Relaxed surfaces of LiGaSe2 (Pna21)

Miller indices refer to the conventional cell with roughly a = 6.8 Å, b = 8.2 Å, c = 6.5 Å. A slab's termination, or an adsorbate's site, needn't be the most stable one. Unless it was free, the lattice is the bulk crystal's, which may come from another functional.

A (010) slab (8 Ga, 8 Li and 16 Se atoms), relaxed in r2SCAN+rVV10:
32
Lattice="6.5554 0 0 0 6.8411 0 0 0 28.6006" pbc="T T F"
Se 5.898 6.288 6.763
Se 2.384 3.792 7.116
Li 3.48 6.095 7.289
Ga 0.156 4.382 7.637
Li 6.512 0.538 8.959
Se 5.672 2.891 9.143
Se 2.512 0.617 9.231
Ga 3.239 2.928 9.172
Se 2.476 4.048 11.158
Ga 3.28 6.327 11.207
Se 5.696 6.366 11.211
Li 6.49 3.971 11.297
Se 2.41 0.442 13.225
Li 3.243 2.807 13.246
Ga 6.553 0.453 13.251
Se 5.766 2.732 13.38
Se 5.766 6.152 15.22
Ga 6.553 3.874 15.35
Se 2.41 3.862 15.376
Li 3.243 6.227 15.355
Li 6.49 0.55 17.303
Se 2.476 0.628 17.442
Ga 3.28 2.906 17.393
Se 5.696 2.946 17.39
Se 2.512 4.038 19.369
Ga 3.239 6.348 19.429
Se 5.672 6.311 19.458
Li 6.512 3.959 19.642
Ga 0.156 0.962 20.964
Li 3.48 2.675 21.311
Se 2.384 0.372 21.484
Se 5.898 2.867 21.838

A (010) slab (8 Ga, 8 Li and 16 Se atoms), relaxed in r2SCAN+rVV10:
32
Lattice="6.5554 0 0 0 6.8411 0 0 0 28.5491" pbc="T T F"
Se 2.413 0.209 6.745
Se 5.879 2.818 7.111
Li 3.349 2.444 7.268
Ga 0.392 0.754 7.57
Li 3.179 6.286 9.004
Ga 0.001 3.942 9.124
Se 5.735 6.22 9.077
Se 2.422 3.875 9.167
Se 5.682 2.965 11.143
Se 2.499 0.625 11.224
Li 6.51 0.591 11.211
Ga 3.264 2.917 11.195
Se 2.484 4.048 13.17
Ga 3.245 6.335 13.214
Li 6.513 4.014 13.276
Se 5.658 6.375 13.32
Se 2.381 0.466 15.229
Ga 6.523 0.506 15.335
Li 3.235 2.827 15.273
Se 5.762 2.793 15.379
Se 5.777 6.216 17.325
Li 3.232 6.25 17.338
Se 2.405 3.876 17.406
Ga 6.542 3.924 17.354
Ga 3.279 2.899 19.426
Se 5.7 2.966 19.383
Se 2.457 0.621 19.472
Li 6.456 0.556 19.545
Ga 3.67 6.087 20.979
Li 0.072 4.397 21.281
Se 2.602 4.023 21.438
Se 5.69 6.632 21.805

A (100) slab (8 Ga, 8 Li and 16 Se atoms), relaxed in r2SCAN+rVV10:
32
Lattice="6.5554 0 0 0 8.2271 0 0 0 25.586" pbc="T T F"
Se 6.025 7.138 6.777
Se 5.709 3.153 7.155
Li 3.62 7.242 7.188
Ga 3.505 3.152 7.818
Se 2.39 5.165 8.045
Ga 6.446 5.292 8.081
Li 6.432 0.9 8.191
Se 2.476 1.097 8.31
Se 5.771 5.177 10.431
Li 3.229 5.152 10.471
Se 5.649 0.938 10.622
Ga 3.241 0.976 10.629
Li 6.507 3.077 11.636
Ga 6.493 7.145 11.591
Se 2.361 7.212 11.59
Se 2.482 2.996 11.691
Se 5.76 7.109 13.895
Ga 3.216 3.031 13.995
Se 5.639 3.098 13.996
Li 3.229 7.191 13.95
Se 2.371 5.051 14.964
Ga 6.519 5.09 14.957
Li 6.507 1.038 15.115
Se 2.494 1.063 15.155
Se 5.753 5.21 17.276
Li 3.155 5.014 17.395
Se 5.668 1.052 17.541
Ga 3.168 1.178 17.505
Ga 0.227 7.266 17.768
Li 0.342 3.129 18.398
Se 2.432 7.266 18.431
Se 2.748 3.024 18.809

A (120) slab (12 Ga, 12 Li and 24 Se atoms), relaxed in r2SCAN+rVV10:
48
Lattice="6.5554 0 0 0 15.9651 0 0 0 22.4801" pbc="T T F"
Se 2.396 15.775 6.655
Se 2.598 4.067 6.887
Se 2.435 11.781 7.035
Se 2.66 7.904 7.111
Li 0.187 7.813 7.322
Li 0.22 3.858 7.386
Ga 0.436 15.818 7.712
Ga 0.275 11.888 7.842
Li 3.107 1.883 7.961
Se 5.666 9.911 8.229
Li 3.156 13.949 8.188
Ga 3.179 5.817 8.273
Ga 3.189 9.867 8.324
Se 5.718 13.882 8.347
Se 5.711 1.722 8.392
Se 5.655 5.867 8.44
Se 2.361 1.671 10.496
Ga 0.002 5.731 10.637
Se 2.398 5.83 10.592
Se 2.442 9.948 10.603
Ga 6.508 1.774 10.69
Li 6.465 9.726 10.679
Se 2.476 13.826 10.68
Li 6.491 13.862 10.862
Li 3.213 3.727 11.618
Se 5.754 3.763 11.8
Li 3.188 7.862 11.802
Ga 3.28 11.858 11.843
Ga 3.23 15.814 11.79
Se 5.719 7.641 11.877
Se 5.675 11.758 11.888
Se 5.639 15.918 11.984
Se 2.377 11.722 14.04
Se 2.44 3.706 14.133
Se 2.434 15.867 14.088
Ga 6.466 7.721 14.156
Ga 6.457 11.772 14.207
Li 6.433 3.639 14.292
Se 2.388 7.677 14.251
Li 6.385 15.705 14.519
Ga 3.553 5.701 14.638
Ga 3.714 1.77 14.768
Li 3.497 13.731 15.095
Li 3.465 9.775 15.158
Se 5.713 5.807 15.445
Se 5.938 9.685 15.369
Se 5.876 13.522 15.594
Se 5.673 1.813 15.825

A (110) slab (16 Ga, 16 Li and 32 Se atoms), relaxed in r2SCAN+rVV10 with the first 24 atoms held:
64
Lattice="10.6998 0 0 0 13.1108 0 0 0 24.5802" pbc="T T F"
Li 7.712 0.003 11.01
Se 7.811 4.03 10.974
Li 7.712 6.559 11.01
Se 7.811 10.586 10.974
Se 5.311 0.753 11.408
Li 5.41 3.281 11.372
Se 5.311 7.308 11.408
Li 5.41 9.836 11.372
Li 0.823 0.003 12.29
Li 0.823 6.559 12.29
Se 0.769 4.03 12.381
Se 0.769 10.586 12.381
Se 9.211 0.848 12.841
Ga 9.223 3.261 12.771
Se 9.211 7.403 12.841
Ga 9.223 9.816 12.771
Se 4.446 4.125 13.545
Ga 4.517 6.538 13.546
Se 4.446 10.681 13.545
Ga 4.517 13.094 13.546
Se 2.35 0.848 14.097
Ga 2.279 3.261 14.097
Se 2.35 7.403 14.097
Ga 2.279 9.816 14.097
Se 7.102 3.96 7.087
Se 7.114 10.462 7.076
Li 6.913 12.934 7.3
Se 4.625 0.825 7.484
Se 4.835 7.302 7.518
Ga 5.235 3.027 8.042
Ga 5.207 9.517 8.016
Se 0.073 10.607 8.135
Se 0.085 4.119 8.155
Se 8.561 7.344 8.616
Se 8.66 0.857 8.734
Ga 8.619 3.34 8.834
Ga 10.615 6.32 8.916
Ga 8.63 9.757 8.879
Ga 10.656 12.779 8.929
Se 3.798 4.085 9.548
Se 3.805 10.637 9.52
Ga 3.983 6.512 9.584
Ga 3.963 13.05 9.623
Se 1.689 0.757 10.018
Se 1.702 7.319 10.022
Li 1.445 3.273 10.112
Li 1.46 9.816 10.124
Se 8.403 4.15 14.822
Se 8.322 10.679 14.794
Ga 8.349 0.042 15.003
Li 6.209 3.038 14.986
Ga 8.313 6.612 15.002
Se 6.005 0.631 15.295
Li 6.011 9.764 15.273
Se 5.926 7.177 15.353
Li 0.78 6.313 15.902
Li 3.82 5.514 16.088
Li 1.06 12.76 16.07
Se 1.809 4.047 16.273
Se 1.741 10.397 16.268
Li 10.17 3.048 16.413
Li 10.104 9.602 16.353
Se 9.612 0.675 16.821
Se 9.444 7.248 16.891
